Relaxed structures from a DFT study of N2H4 adsorbed on hydroxylated anatase TiO2(001), with 4.7 terminal OH per nm²

They can include metastable forms and reference structures, such as a clean host or a free molecule. Learned potentials proposed many of the starting structures, and made any amorphous part.

A slab (H16N2O78Ti36), relaxed in r2SCAN+rVV10 with the first 63 atoms held:
132
Lattice="11.3252 0 0 0 11.3252 0 0 0 29" pbc="T T F"
H 8.209 0.358 5
H 1.219 0.565 5.51
H 5.074 3.08 5.616
O 7.602 0.597 5.709
H 11.316 2.146 5.725
O 0.296 0.587 5.818
O 3.492 0.589 5.821
H 3.692 1.567 5.768
H 7.426 2.144 5.76
O 11.254 3.138 5.788
O 4.137 3.077 5.883
O 7.269 3.125 5.881
O 0.017 5.879 6.621
O 3.733 5.895 6.627
O 7.56 5.909 6.598
O 11.28 9.149 6.622
O 3.805 9.166 6.598
O 7.571 9.197 6.658
Ti 11.31 4.165 7.205
Ti 3.755 10.856 7.22
Ti 7.536 10.867 7.233
Ti 3.772 4.221 7.28
Ti 7.527 4.213 7.252
Ti 11.322 10.812 7.269
Ti -0.001 7.499 7.414
Ti 3.772 7.538 7.405
Ti 7.549 7.511 7.417
O 9.453 11.131 7.65
O 5.666 11.151 7.643
O 1.909 3.917 7.657
O 9.411 4.004 7.693
O 5.644 4.198 7.778
O 5.663 7.532 7.775
O 9.434 7.519 7.785
O 1.884 7.566 7.78
O 1.871 10.9 7.752
O 3.765 3.738 9.233
O 7.541 3.722 9.218
O 11.323 3.737 9.187
O 7.551 11.246 9.197
O 11.315 11.25 9.237
O 3.781 11.277 9.204
O 3.774 7.502 9.328
O 7.546 7.479 9.333
O 11.324 7.494 9.337
Ti 1.874 3.714 9.639
Ti 9.431 3.734 9.633
Ti 5.655 11.305 9.639
Ti 9.438 11.298 9.65
Ti 5.659 3.75 9.663
Ti 1.887 7.501 9.727
Ti 5.658 7.518 9.728
Ti 9.437 7.51 9.728
Ti 1.89 11.271 9.658
O 1.877 1.839 10.058
O 5.665 1.846 10.059
O 9.434 1.844 10.06
O 1.883 5.615 10.093
O 5.657 5.631 10.125
O 9.435 5.617 10.103
O 1.894 9.389 10.119
O 5.66 9.404 10.093
O 9.427 9.398 10.096
O 5.637 11.288 11.601
O 9.403 11.292 11.633
O 1.834 3.73 11.655
O 5.668 3.72 11.685
O 9.469 3.714 11.666
O 1.925 7.516 11.667
O 5.664 7.515 11.706
O 9.416 7.507 11.704
O 1.909 11.295 11.671
Ti 5.657 9.406 12.035
Ti 5.641 1.825 12.067
Ti 1.86 1.877 12.079
Ti 9.419 1.853 12.082
Ti 1.894 5.625 12.084
Ti 5.685 5.582 12.12
Ti 9.461 5.584 12.111
Ti 1.923 9.413 12.068
Ti 9.397 9.41 12.059
O 0 9.389 12.431
O 11.3 1.75 12.515
O 7.538 1.829 12.492
O 3.739 1.889 12.496
O 0.018 5.646 12.511
O 3.789 5.591 12.52
O 7.564 5.573 12.542
O 3.786 9.412 12.499
O 7.531 9.409 12.479
O 5.639 1.435 13.961
O 1.907 6.04 13.98
O 1.895 9.344 14.025
O 5.664 9.543 13.968
O 9.423 9.512 13.998
O 9.405 1.744 14.086
O 1.839 1.936 14.089
O 9.497 5.645 14.073
O 5.656 5.743 14.115
Ti 11.321 9.414 14.317
Ti 7.512 9.402 14.445
Ti 7.524 1.425 14.451
Ti -0.001 1.478 14.487
Ti 3.738 1.552 14.461
Ti 7.612 5.935 14.521
Ti 0.028 6.073 14.503
Ti 3.782 6.077 14.461
Ti 3.808 9.476 14.46
O 7.736 7.649 14.936
O 0.045 11.126 15.046
O 3.496 11.217 15.012
O 3.85 7.746 15.101
O 11.233 7.772 15.102
O 7.613 11.118 15.15
O 4.158 2.547 15.905
O 7.118 2.54 15.864
O 0.357 5.045 15.927
O 3.394 4.992 15.907
O 11.178 2.527 16.024
H 6.152 2.591 16.026
H 3.9 3.508 16.005
H 0.174 4.065 16.01
H 7.496 4.098 16.135
H 2.438 4.975 16.114
O 7.606 5.08 16.08
H 6.016 8.084 16.364
H 5.307 10.8 16.361
H 10.351 2.462 16.515
N 6.269 9.064 16.456
N 5.058 9.82 16.463
H 6.797 9.184 17.318
H 4.543 9.705 17.334

A slab (H16N2O78Ti36), relaxed in r2SCAN+rVV10 with the first 63 atoms held:
132
Lattice="11.3252 0 0 0 11.3252 0 0 0 29" pbc="T T F"
H 8.209 0.358 5
H 1.219 0.565 5.51
H 5.074 3.08 5.616
O 7.602 0.597 5.709
H 11.316 2.146 5.725
O 0.296 0.587 5.818
O 3.492 0.589 5.821
H 3.692 1.567 5.768
H 7.426 2.144 5.76
O 11.254 3.138 5.788
O 4.137 3.077 5.883
O 7.269 3.125 5.881
O 0.017 5.879 6.621
O 3.733 5.895 6.627
O 7.56 5.909 6.598
O 11.28 9.149 6.622
O 3.805 9.166 6.598
O 7.571 9.197 6.658
Ti 11.31 4.165 7.205
Ti 3.755 10.856 7.22
Ti 7.536 10.867 7.233
Ti 3.772 4.221 7.28
Ti 7.527 4.213 7.252
Ti 11.322 10.812 7.269
Ti -0.001 7.499 7.414
Ti 3.772 7.538 7.405
Ti 7.549 7.511 7.417
O 9.453 11.131 7.65
O 5.666 11.151 7.643
O 1.909 3.917 7.657
O 9.411 4.004 7.693
O 5.644 4.198 7.778
O 5.663 7.532 7.775
O 9.434 7.519 7.785
O 1.884 7.566 7.78
O 1.871 10.9 7.752
O 3.765 3.738 9.233
O 7.541 3.722 9.218
O 11.323 3.737 9.187
O 7.551 11.246 9.197
O 11.315 11.25 9.237
O 3.781 11.277 9.204
O 3.774 7.502 9.328
O 7.546 7.479 9.333
O 11.324 7.494 9.337
Ti 1.874 3.714 9.639
Ti 9.431 3.734 9.633
Ti 5.655 11.305 9.639
Ti 9.438 11.298 9.65
Ti 5.659 3.75 9.663
Ti 1.887 7.501 9.727
Ti 5.658 7.518 9.728
Ti 9.437 7.51 9.728
Ti 1.89 11.271 9.658
O 1.877 1.839 10.058
O 5.665 1.846 10.059
O 9.434 1.844 10.06
O 1.883 5.615 10.093
O 5.657 5.631 10.125
O 9.435 5.617 10.103
O 1.894 9.389 10.119
O 5.66 9.404 10.093
O 9.427 9.398 10.096
O 5.642 11.289 11.604
O 9.435 11.292 11.636
O 1.826 3.722 11.654
O 5.691 3.72 11.687
O 9.427 3.723 11.681
O 1.907 7.507 11.684
O 5.654 7.516 11.704
O 9.431 7.513 11.684
O 1.912 11.298 11.665
Ti 5.637 9.409 12.039
Ti 9.455 9.413 12.027
Ti 5.648 1.827 12.07
Ti 1.872 1.867 12.09
Ti 9.426 1.863 12.088
Ti 1.862 5.606 12.092
Ti 5.662 5.586 12.119
Ti 9.426 5.606 12.12
Ti 1.952 9.411 12.062
O 0.025 9.391 12.427
O 7.556 9.407 12.421
O 7.549 1.802 12.503
O 11.303 1.777 12.531
O 3.754 1.893 12.505
O 3.768 5.577 12.502
O 11.299 5.625 12.527
O 3.797 9.414 12.476
O 7.536 5.635 12.571
O 5.657 1.437 13.965
O 1.868 5.873 13.999
O 1.915 9.409 14.017
O 9.455 9.413 13.981
O 5.677 9.519 13.994
O 9.406 1.716 14.095
O 1.856 1.861 14.089
O 5.63 5.725 14.112
O 9.434 5.874 14.071
Ti 0.046 9.405 14.324
Ti 7.586 9.404 14.32
Ti 7.532 1.389 14.459
Ti 0.002 1.457 14.501
Ti 3.762 1.517 14.48
Ti 3.752 5.996 14.456
Ti 11.319 6.077 14.517
Ti 3.837 9.448 14.494
Ti 7.543 6.053 14.552
O 3.723 7.667 14.995
O 0.011 7.782 15.125
O 7.468 7.782 15.126
O 0.006 11.11 15.064
O 7.594 11.051 15.146
O 3.575 11.186 15.058
O 4.155 2.506 15.928
O 7.154 2.501 15.877
O 0.165 5.046 15.947
O 11.238 2.49 16.046
H 3.908 3.473 16.038
H 0.058 4.058 16.036
H 7.524 4.067 16.048
O 3.431 4.949 15.962
O 7.603 5.056 15.999
H 6.194 2.545 16.071
H 2.501 4.951 16.241
H 5.425 8.647 16.544
N 4.706 9.369 16.575
H 10.577 2.259 16.707
H 6.092 10.781 16.716
H 4.611 11.266 17.109
H 3.998 8.984 17.197
N 5.276 10.511 17.265

A slab (H16N2O78Ti36), relaxed in r2SCAN+rVV10 with the first 63 atoms held:
132
Lattice="11.3252 0 0 0 11.3252 0 0 0 29" pbc="T T F"
H 8.209 0.358 5
H 1.219 0.565 5.51
H 5.074 3.08 5.616
O 7.602 0.597 5.709
H 11.316 2.146 5.725
O 0.296 0.587 5.818
O 3.492 0.589 5.821
H 3.692 1.567 5.768
H 7.426 2.144 5.76
O 11.254 3.138 5.788
O 4.137 3.077 5.883
O 7.269 3.125 5.881
O 0.017 5.879 6.621
O 3.733 5.895 6.627
O 7.56 5.909 6.598
O 11.28 9.149 6.622
O 3.805 9.166 6.598
O 7.571 9.197 6.658
Ti 11.31 4.165 7.205
Ti 3.755 10.856 7.22
Ti 7.536 10.867 7.233
Ti 3.772 4.221 7.28
Ti 7.527 4.213 7.252
Ti 11.322 10.812 7.269
Ti -0.001 7.499 7.414
Ti 3.772 7.538 7.405
Ti 7.549 7.511 7.417
O 9.453 11.131 7.65
O 5.666 11.151 7.643
O 1.909 3.917 7.657
O 9.411 4.004 7.693
O 5.644 4.198 7.778
O 5.663 7.532 7.775
O 9.434 7.519 7.785
O 1.884 7.566 7.78
O 1.871 10.9 7.752
O 3.765 3.738 9.233
O 7.541 3.722 9.218
O 11.323 3.737 9.187
O 7.551 11.246 9.197
O 11.315 11.25 9.237
O 3.781 11.277 9.204
O 3.774 7.502 9.328
O 7.546 7.479 9.333
O 11.324 7.494 9.337
Ti 1.874 3.714 9.639
Ti 9.431 3.734 9.633
Ti 5.655 11.305 9.639
Ti 9.438 11.298 9.65
Ti 5.659 3.75 9.663
Ti 1.887 7.501 9.727
Ti 5.658 7.518 9.728
Ti 9.437 7.51 9.728
Ti 1.89 11.271 9.658
O 1.877 1.839 10.058
O 5.665 1.846 10.059
O 9.434 1.844 10.06
O 1.883 5.615 10.093
O 5.657 5.631 10.125
O 9.435 5.617 10.103
O 1.894 9.389 10.119
O 5.66 9.404 10.093
O 9.427 9.398 10.096
O 5.637 11.284 11.601
O 9.446 11.296 11.636
O 1.878 3.724 11.673
O 5.672 3.724 11.692
O 9.416 3.725 11.681
O 1.872 7.513 11.672
O 5.659 7.516 11.698
O 9.443 7.509 11.688
O 1.884 11.295 11.653
Ti 1.874 9.413 12.044
Ti 5.652 9.41 12.03
Ti 9.446 9.414 12.033
Ti 5.641 1.831 12.065
Ti 1.873 1.856 12.113
Ti 9.451 1.862 12.099
Ti 1.874 5.609 12.095
Ti 5.664 5.591 12.122
Ti 9.441 5.599 12.125
O 3.767 9.412 12.438
O 7.546 9.415 12.418
O 11.322 9.421 12.444
O 7.544 1.802 12.493
O 3.77 1.858 12.531
O 3.776 5.623 12.527
O 11.321 5.595 12.544
O 11.313 1.855 12.552
O 7.541 5.628 12.575
O 5.668 1.386 13.96
O 1.894 6.031 13.991
O 1.881 9.41 14.001
O 5.663 9.446 13.979
O 9.43 9.393 13.977
O 1.906 1.622 14.076
O 9.383 1.637 14.091
O 5.632 5.763 14.116
O 9.45 5.86 14.073
Ti 7.546 9.366 14.333
Ti 7.527 1.326 14.419
Ti 3.768 9.411 14.357
Ti 11.32 9.413 14.383
Ti 3.786 1.387 14.505
Ti 7.558 6.034 14.545
Ti 0.012 6.089 14.523
Ti 3.768 6.083 14.479
Ti 0.008 1.425 14.562
O 7.525 7.743 15.13
O 3.814 7.758 15.124
O 11.304 7.782 15.176
O 3.756 11.035 15.172
O 7.596 11.013 15.154
O 11.279 11.029 15.217
O 7.157 2.423 15.912
O 4.134 2.477 15.879
O 11.271 2.487 15.91
H 3.877 3.444 15.947
H 0.144 3.984 15.91
O 3.407 4.937 15.886
O 0.25 4.995 15.896
H 7.436 4.021 15.956
O 7.603 4.994 15.979
H 6.194 2.434 16.094
H 2.465 4.926 16.132
H 10.179 2.398 16.908
H 8.561 0.326 17.113
H 10.18 0.334 17.14
H 8.47 2.411 17.154
N 9.362 2.092 17.569
N 9.359 0.646 17.659
H 9.473 2.484 18.5

A slab (H16N2O78Ti36), relaxed in r2SCAN+rVV10 with the first 63 atoms held:
132
Lattice="11.3252 0 0 0 11.3252 0 0 0 29" pbc="T T F"
H 8.209 0.358 5
H 1.219 0.565 5.51
H 5.074 3.08 5.616
O 7.602 0.597 5.709
H 11.316 2.146 5.725
O 0.296 0.587 5.818
O 3.492 0.589 5.821
H 3.692 1.567 5.768
H 7.426 2.144 5.76
O 11.254 3.138 5.788
O 4.137 3.077 5.883
O 7.269 3.125 5.881
O 0.017 5.879 6.621
O 3.733 5.895 6.627
O 7.56 5.909 6.598
O 11.28 9.149 6.622
O 3.805 9.166 6.598
O 7.571 9.197 6.658
Ti 11.31 4.165 7.205
Ti 3.755 10.856 7.22
Ti 7.536 10.867 7.233
Ti 3.772 4.221 7.28
Ti 7.527 4.213 7.252
Ti 11.322 10.812 7.269
Ti -0.001 7.499 7.414
Ti 3.772 7.538 7.405
Ti 7.549 7.511 7.417
O 9.453 11.131 7.65
O 5.666 11.151 7.643
O 1.909 3.917 7.657
O 9.411 4.004 7.693
O 5.644 4.198 7.778
O 5.663 7.532 7.775
O 9.434 7.519 7.785
O 1.884 7.566 7.78
O 1.871 10.9 7.752
O 3.765 3.738 9.233
O 7.541 3.722 9.218
O 11.323 3.737 9.187
O 7.551 11.246 9.197
O 11.315 11.25 9.237
O 3.781 11.277 9.204
O 3.774 7.502 9.328
O 7.546 7.479 9.333
O 11.324 7.494 9.337
Ti 1.874 3.714 9.639
Ti 9.431 3.734 9.633
Ti 5.655 11.305 9.639
Ti 9.438 11.298 9.65
Ti 5.659 3.75 9.663
Ti 1.887 7.501 9.727
Ti 5.658 7.518 9.728
Ti 9.437 7.51 9.728
Ti 1.89 11.271 9.658
O 1.877 1.839 10.058
O 5.665 1.846 10.059
O 9.434 1.844 10.06
O 1.883 5.615 10.093
O 5.657 5.631 10.125
O 9.435 5.617 10.103
O 1.894 9.389 10.119
O 5.66 9.404 10.093
O 9.427 9.398 10.096
O 5.655 11.294 11.641
O 9.429 11.291 11.629
O 1.91 3.711 11.658
O 5.624 3.733 11.675
O 9.429 3.72 11.672
O 1.863 7.509 11.695
O 5.697 7.521 11.692
O 9.433 7.506 11.692
O 1.854 11.29 11.65
Ti 9.429 9.409 12.03
Ti 1.876 1.848 12.091
Ti 5.614 1.861 12.075
Ti 9.414 1.855 12.075
Ti 1.905 5.593 12.084
Ti 5.674 5.608 12.111
Ti 9.451 5.593 12.119
Ti 1.846 9.41 12.064
Ti 5.687 9.414 12.056
O 3.766 9.409 12.432
O 3.738 1.773 12.529
O 7.522 1.828 12.453
O 11.308 1.81 12.519
O 0.013 5.566 12.502
O 3.802 5.677 12.497
O 7.555 9.408 12.477
O 11.304 9.396 12.483
O 7.553 5.595 12.568
O 9.39 1.691 14.04
O 5.641 1.86 14.032
O 1.934 5.75 14.002
O 5.667 9.355 14.004
O 9.427 9.448 13.969
O 1.867 9.516 14.017
O 1.853 1.782 14.108
O 5.642 5.764 14.113
O 9.475 5.806 14.073
Ti 3.766 9.436 14.319
Ti 7.495 1.513 14.414
Ti 7.574 9.408 14.436
Ti 11.283 9.401 14.439
Ti 3.768 1.484 14.547
Ti 11.321 1.48 14.478
Ti 0.061 5.966 14.483
Ti 7.567 6.009 14.536
Ti 3.793 6.069 14.484
O 7.312 11.19 14.94
O 0.193 7.664 14.969
O 7.547 7.712 15.113
O 3.717 7.758 15.065
O 3.832 11.103 15.09
O 11.309 11.147 15.091
O 3.859 2.448 16.029
O 7.604 2.454 16.048
O 11.023 2.544 15.977
O 3.533 5.019 15.99
O 7.626 5.028 16
O 0.237 5.06 16.016
H 3.821 3.443 16.085
H 7.664 4.036 16.069
H 0.105 4.077 16.096
H 10.093 2.598 16.24
H 2.603 5.032 16.273
H 9.814 8.083 16.38
H 9.012 10.774 16.376
N 10.031 9.072 16.472
N 8.795 9.786 16.467
H 6.839 2.31 16.62
H 10.545 9.211 17.34
H 8.271 9.641 17.328

A slab (H16N2O78Ti36), relaxed in r2SCAN+rVV10 with the first 63 atoms held:
132
Lattice="11.3252 0 0 0 11.3252 0 0 0 29" pbc="T T F"
H 8.209 0.358 5
H 1.219 0.565 5.51
H 5.074 3.08 5.616
O 7.602 0.597 5.709
H 11.316 2.146 5.725
O 0.296 0.587 5.818
O 3.492 0.589 5.821
H 3.692 1.567 5.768
H 7.426 2.144 5.76
O 11.254 3.138 5.788
O 4.137 3.077 5.883
O 7.269 3.125 5.881
O 0.017 5.879 6.621
O 3.733 5.895 6.627
O 7.56 5.909 6.598
O 11.28 9.149 6.622
O 3.805 9.166 6.598
O 7.571 9.197 6.658
Ti 11.31 4.165 7.205
Ti 3.755 10.856 7.22
Ti 7.536 10.867 7.233
Ti 3.772 4.221 7.28
Ti 7.527 4.213 7.252
Ti 11.322 10.812 7.269
Ti -0.001 7.499 7.414
Ti 3.772 7.538 7.405
Ti 7.549 7.511 7.417
O 9.453 11.131 7.65
O 5.666 11.151 7.643
O 1.909 3.917 7.657
O 9.411 4.004 7.693
O 5.644 4.198 7.778
O 5.663 7.532 7.775
O 9.434 7.519 7.785
O 1.884 7.566 7.78
O 1.871 10.9 7.752
O 3.765 3.738 9.233
O 7.541 3.722 9.218
O 11.323 3.737 9.187
O 7.551 11.246 9.197
O 11.315 11.25 9.237
O 3.781 11.277 9.204
O 3.774 7.502 9.328
O 7.546 7.479 9.333
O 11.324 7.494 9.337
Ti 1.874 3.714 9.639
Ti 9.431 3.734 9.633
Ti 5.655 11.305 9.639
Ti 9.438 11.298 9.65
Ti 5.659 3.75 9.663
Ti 1.887 7.501 9.727
Ti 5.658 7.518 9.728
Ti 9.437 7.51 9.728
Ti 1.89 11.271 9.658
O 1.877 1.839 10.058
O 5.665 1.846 10.059
O 9.434 1.844 10.06
O 1.883 5.615 10.093
O 5.657 5.631 10.125
O 9.435 5.617 10.103
O 1.894 9.389 10.119
O 5.66 9.404 10.093
O 9.427 9.398 10.096
O 5.638 11.284 11.602
O 9.447 11.296 11.636
O 1.879 3.723 11.673
O 5.672 3.724 11.692
O 9.416 3.725 11.681
O 1.872 7.513 11.672
O 5.658 7.516 11.698
O 9.443 7.509 11.688
O 1.884 11.295 11.653
Ti 1.875 9.413 12.044
Ti 5.652 9.41 12.029
Ti 9.446 9.414 12.032
Ti 5.641 1.831 12.066
Ti 1.874 1.856 12.113
Ti 9.451 1.862 12.099
Ti 1.875 5.609 12.095
Ti 5.664 5.591 12.122
Ti 9.441 5.599 12.125
O 3.767 9.412 12.438
O 7.546 9.414 12.418
O 11.323 9.42 12.443
O 7.545 1.801 12.493
O 3.77 1.857 12.531
O 3.776 5.622 12.527
O 11.321 5.595 12.543
O 11.313 1.855 12.552
O 7.541 5.628 12.575
O 5.669 1.392 13.963
O 1.894 6.03 13.991
O 1.882 9.408 14.001
O 5.663 9.445 13.978
O 9.43 9.392 13.978
O 1.906 1.623 14.076
O 9.383 1.634 14.091
O 5.632 5.762 14.116
O 9.45 5.858 14.073
Ti 7.546 9.363 14.332
Ti 7.528 1.325 14.419
Ti 3.769 9.41 14.357
Ti 11.321 9.409 14.382
Ti 3.786 1.387 14.506
Ti 7.557 6.032 14.545
Ti 0.012 6.086 14.524
Ti 3.767 6.082 14.48
Ti 0.009 1.424 14.563
O 7.525 7.741 15.129
O 3.815 7.757 15.124
O 11.304 7.779 15.176
O 3.757 11.034 15.171
O 7.595 11.011 15.153
O 11.282 11.026 15.216
O 7.166 2.418 15.918
O 4.128 2.473 15.883
O 11.269 2.482 15.912
H 3.874 3.441 15.949
H 0.139 3.98 15.914
O 3.406 4.936 15.886
O 0.248 4.99 15.894
H 7.446 4.016 15.961
O 7.603 4.992 15.978
H 6.204 2.428 16.104
H 2.463 4.924 16.131
H 10.177 2.365 16.915
H 8.588 0.274 17.081
H 10.206 0.297 17.134
H 8.47 2.36 17.165
N 9.374 0.594 17.644
N 9.366 2.042 17.573
H 9.477 2.42 18.509

A slab (H16N2O78Ti36), relaxed in r2SCAN+rVV10 with the first 63 atoms held:
132
Lattice="11.3252 0 0 0 11.3252 0 0 0 29" pbc="T T F"
H 8.209 0.358 5
H 1.219 0.565 5.51
H 5.074 3.08 5.616
O 7.602 0.597 5.709
H 11.316 2.146 5.725
O 0.296 0.587 5.818
O 3.492 0.589 5.821
H 3.692 1.567 5.768
H 7.426 2.144 5.76
O 11.254 3.138 5.788
O 4.137 3.077 5.883
O 7.269 3.125 5.881
O 0.017 5.879 6.621
O 3.733 5.895 6.627
O 7.56 5.909 6.598
O 11.28 9.149 6.622
O 3.805 9.166 6.598
O 7.571 9.197 6.658
Ti 11.31 4.165 7.205
Ti 3.755 10.856 7.22
Ti 7.536 10.867 7.233
Ti 3.772 4.221 7.28
Ti 7.527 4.213 7.252
Ti 11.322 10.812 7.269
Ti -0.001 7.499 7.414
Ti 3.772 7.538 7.405
Ti 7.549 7.511 7.417
O 9.453 11.131 7.65
O 5.666 11.151 7.643
O 1.909 3.917 7.657
O 9.411 4.004 7.693
O 5.644 4.198 7.778
O 5.663 7.532 7.775
O 9.434 7.519 7.785
O 1.884 7.566 7.78
O 1.871 10.9 7.752
O 3.765 3.738 9.233
O 7.541 3.722 9.218
O 11.323 3.737 9.187
O 7.551 11.246 9.197
O 11.315 11.25 9.237
O 3.781 11.277 9.204
O 3.774 7.502 9.328
O 7.546 7.479 9.333
O 11.324 7.494 9.337
Ti 1.874 3.714 9.639
Ti 9.431 3.734 9.633
Ti 5.655 11.305 9.639
Ti 9.438 11.298 9.65
Ti 5.659 3.75 9.663
Ti 1.887 7.501 9.727
Ti 5.658 7.518 9.728
Ti 9.437 7.51 9.728
Ti 1.89 11.271 9.658
O 1.877 1.839 10.058
O 5.665 1.846 10.059
O 9.434 1.844 10.06
O 1.883 5.615 10.093
O 5.657 5.631 10.125
O 9.435 5.617 10.103
O 1.894 9.389 10.119
O 5.66 9.404 10.093
O 9.427 9.398 10.096
O 5.644 11.283 11.598
O 9.437 11.299 11.638
O 1.877 3.727 11.675
O 5.673 3.728 11.691
O 9.418 3.73 11.681
O 1.875 7.511 11.676
O 5.659 7.516 11.697
O 9.445 7.51 11.687
O 1.887 11.295 11.653
Ti 1.875 9.413 12.044
Ti 5.654 9.409 12.03
Ti 9.445 9.416 12.032
Ti 5.647 1.825 12.071
Ti 1.87 1.852 12.117
Ti 9.444 1.861 12.107
Ti 1.878 5.604 12.094
Ti 5.663 5.587 12.114
Ti 9.446 5.598 12.118
O 3.769 9.427 12.436
O 7.547 9.427 12.421
O 11.322 9.443 12.439
O 7.54 1.824 12.507
O 3.771 1.866 12.529
O 3.782 5.636 12.527
O 11.322 5.618 12.541
O 11.31 1.861 12.55
O 7.544 5.651 12.568
O 5.662 1.342 13.95
O 1.896 5.965 14.009
O 1.882 9.363 13.996
O 5.663 9.405 13.98
O 9.431 9.359 13.976
O 1.906 1.6 14.067
O 9.38 1.631 14.085
O 5.643 5.723 14.125
O 9.452 5.823 14.083
Ti 7.549 9.362 14.334
Ti 7.525 1.326 14.446
Ti 3.769 9.39 14.353
Ti 11.319 9.41 14.378
Ti 3.784 1.363 14.493
Ti 7.56 6.027 14.528
Ti 0.017 6.084 14.524
Ti 3.778 6.057 14.485
Ti 11.322 1.419 14.563
O 3.814 7.727 15.12
O 7.534 7.714 15.123
O 7.588 10.997 15.137
O 11.304 7.754 15.172
O 3.747 11.007 15.166
O 11.296 11.009 15.191
O 7.107 2.44 15.887
O 4.126 2.451 15.868
O 11.286 2.511 15.875
H 3.879 3.419 15.944
H 0.216 3.992 15.865
H 7.305 4.001 15.889
O 3.439 4.922 15.912
O 0.228 5.009 15.949
O 7.617 4.946 15.977
H 6.146 2.396 16.077
H 2.502 4.924 16.169
H 10.048 2.977 16.73
H 8.882 4.233 16.941
N 9.432 3.498 17.435
H 8.751 2.869 17.852
H 10.799 4.791 17.966
N 10.229 4.113 18.473
H 10.88 3.393 18.776

A slab (H16N2O78Ti36), relaxed in r2SCAN+rVV10 with the first 63 atoms held:
132
Lattice="11.3252 0 0 0 11.3252 0 0 0 29" pbc="T T F"
H 8.209 0.358 5
H 1.219 0.565 5.51
H 5.074 3.08 5.616
O 7.602 0.597 5.709
H 11.316 2.146 5.725
O 0.296 0.587 5.818
O 3.492 0.589 5.821
H 3.692 1.567 5.768
H 7.426 2.144 5.76
O 11.254 3.138 5.788
O 4.137 3.077 5.883
O 7.269 3.125 5.881
O 0.017 5.879 6.621
O 3.733 5.895 6.627
O 7.56 5.909 6.598
O 11.28 9.149 6.622
O 3.805 9.166 6.598
O 7.571 9.197 6.658
Ti 11.31 4.165 7.205
Ti 3.755 10.856 7.22
Ti 7.536 10.867 7.233
Ti 3.772 4.221 7.28
Ti 7.527 4.213 7.252
Ti 11.322 10.812 7.269
Ti -0.001 7.499 7.414
Ti 3.772 7.538 7.405
Ti 7.549 7.511 7.417
O 9.453 11.131 7.65
O 5.666 11.151 7.643
O 1.909 3.917 7.657
O 9.411 4.004 7.693
O 5.644 4.198 7.778
O 5.663 7.532 7.775
O 9.434 7.519 7.785
O 1.884 7.566 7.78
O 1.871 10.9 7.752
O 3.765 3.738 9.233
O 7.541 3.722 9.218
O 11.323 3.737 9.187
O 7.551 11.246 9.197
O 11.315 11.25 9.237
O 3.781 11.277 9.204
O 3.774 7.502 9.328
O 7.546 7.479 9.333
O 11.324 7.494 9.337
Ti 1.874 3.714 9.639
Ti 9.431 3.734 9.633
Ti 5.655 11.305 9.639
Ti 9.438 11.298 9.65
Ti 5.659 3.75 9.663
Ti 1.887 7.501 9.727
Ti 5.658 7.518 9.728
Ti 9.437 7.51 9.728
Ti 1.89 11.271 9.658
O 1.877 1.839 10.058
O 5.665 1.846 10.059
O 9.434 1.844 10.06
O 1.883 5.615 10.093
O 5.657 5.631 10.125
O 9.435 5.617 10.103
O 1.894 9.389 10.119
O 5.66 9.404 10.093
O 9.427 9.398 10.096
O 5.639 11.284 11.603
O 9.444 11.297 11.637
O 1.875 3.725 11.674
O 5.673 3.726 11.692
O 9.416 3.728 11.681
O 1.872 7.512 11.673
O 5.656 7.517 11.697
O 9.445 7.509 11.688
O 1.885 11.295 11.654
Ti 1.875 9.413 12.044
Ti 5.652 9.41 12.029
Ti 9.447 9.415 12.031
Ti 5.644 1.829 12.071
Ti 1.872 1.854 12.117
Ti 9.449 1.862 12.103
Ti 1.875 5.606 12.093
Ti 5.66 5.59 12.116
Ti 9.442 5.598 12.123
O 3.767 9.419 12.437
O 7.546 9.419 12.416
O 11.323 9.431 12.441
O 7.544 1.806 12.499
O 3.771 1.859 12.53
O 3.776 5.628 12.524
O 11.319 5.607 12.545
O 11.312 1.855 12.552
O 7.541 5.644 12.569
O 5.668 1.393 13.964
O 1.894 6.003 13.998
O 1.882 9.382 13.999
O 5.663 9.424 13.978
O 9.431 9.373 13.975
O 1.906 1.622 14.073
O 9.383 1.65 14.09
O 5.633 5.751 14.114
O 9.447 5.829 14.085
Ti 7.548 9.368 14.328
Ti 7.532 1.332 14.434
Ti 3.768 9.402 14.354
Ti 11.319 9.411 14.379
Ti 3.785 1.382 14.503
Ti 7.553 6.037 14.531
Ti 0.014 6.084 14.525
Ti 3.769 6.073 14.482
Ti 0.003 1.425 14.567
O 3.814 7.745 15.123
O 7.531 7.731 15.124
O 7.591 11.012 15.127
O 11.299 7.763 15.174
O 3.754 11.025 15.163
O 11.29 11.021 15.188
O 7.149 2.434 15.921
O 4.119 2.462 15.888
O 11.281 2.501 15.901
H 0.19 3.979 15.874
H 7.344 4.024 15.911
O 3.421 4.934 15.898
O 0.254 4.997 15.925
H 3.875 3.431 15.955
O 7.567 4.989 15.985
H 6.19 2.402 16.121
H 2.482 4.929 16.153
H 10.172 2.647 16.91
H 8.479 2.706 17.17
H 8.791 4.768 17.517
N 9.389 2.885 17.628
H 10.378 4.598 17.76
N 9.473 4.261 18.087
H 9.468 2.272 18.434
